Relaxed surfaces of Sb3TeI7 (P3m1)

Miller indices refer to the conventional cell with roughly a = 8.7 Å, c = 7.8 Å. A slab's termination, or an adsorbate's site, needn't be the most stable one. Unless it was free, the lattice is the bulk crystal's, which may come from another functional.

A (0001) slab (14 I, 6 Sb and 2 Te atoms), relaxed in r2SCAN+rVV10 with the first 8 atoms held:
22
Lattice="8.5761 0 0 -4.2881 7.4272 0 0 0 24.9449" pbc="T T F"
I 2.14 1.236 10.684
I 6.436 1.236 10.684
I 4.288 4.956 10.684
I 0 4.951 10.827
Te 0 0 14.118
I 4.288 0.028 14.132
I 2.168 3.7 14.132
I 6.408 3.7 14.132
Te 0 0 7.154
I 4.288 0.002 7.153
I 2.146 3.712 7.153
I 6.43 3.712 7.153
Sb 0 2.407 8.878
Sb -2.204 6.224 8.878
Sb 2.204 6.224 8.878
Sb 0 2.399 15.852
Sb -2.211 6.228 15.852
Sb 2.211 6.228 15.852
I 2.126 1.228 17.647
I 6.45 1.228 17.647
I 4.288 4.972 17.647
I 0 4.951 17.837

A (0001) slab (21 I, 9 Sb and 3 Te atoms), relaxed in r2SCAN+rVV10 with the first 11 atoms held:
33
Lattice="8.5761 0 0 -4.2881 7.4272 0 0 0 31.9232" pbc="T T F"
Te 0 0 14.118
I 4.288 0.028 14.132
I 2.168 3.7 14.132
I 6.408 3.7 14.132
Sb 0 2.402 15.851
Sb -2.208 6.226 15.851
Sb 2.208 6.226 15.851
I 2.14 1.236 17.663
I 6.436 1.236 17.663
I 4.288 4.956 17.663
I 0 4.951 17.805
Te 0 0 7.255
I 4.288 0.013 7.258
I 2.155 3.707 7.258
I 6.421 3.707 7.258
Sb 0 2.408 8.978
Sb -2.203 6.223 8.978
Sb 2.203 6.223 8.978
I 2.139 1.235 10.788
I 6.438 1.235 10.788
I 4.288 4.958 10.788
I 0 4.951 10.927
Te 0 0 20.996
I 4.288 0.028 21.002
I 2.168 3.7 21.002
I 6.408 3.7 21.002
Sb 0 2.399 22.729
Sb -2.211 6.228 22.729
Sb 2.211 6.228 22.729
I 2.134 1.232 24.519
I 6.443 1.232 24.519
I 4.288 4.964 24.519
I 0 4.951 24.721
